Relaxed structures from a DFT study of gaseous MoF5; name: molybdenum pentafluoride

They can include metastable forms and fragments. An ion may have rearranged or come apart. Learned potentials proposed many of the starting structures.

The cation of MoF5 (5 F and 1 Mo atoms, charge +1, singlet), relaxed in ωB97X-D3(BJ):
6
pbc="F F F"
Mo 0 0 0
F -1.264 -0.468 -1.124
F 1.213 -0.806 -1.033
F 0.836 1.529 -0.211
F -1.215 0.802 1.035
F 0.43 -1.058 1.333

The anion of MoF5 (5 F and 1 Mo atoms, charge -1, triplet), relaxed in ωB97X-D3(BJ):
6
pbc="F F F"
Mo -0.001 0 -0.001
F -0.804 0.729 1.523
F -0.434 0.661 -1.697
F 1.24 -1.39 0.176
F 1.462 1.324 0.142
F -1.465 -1.324 -0.143
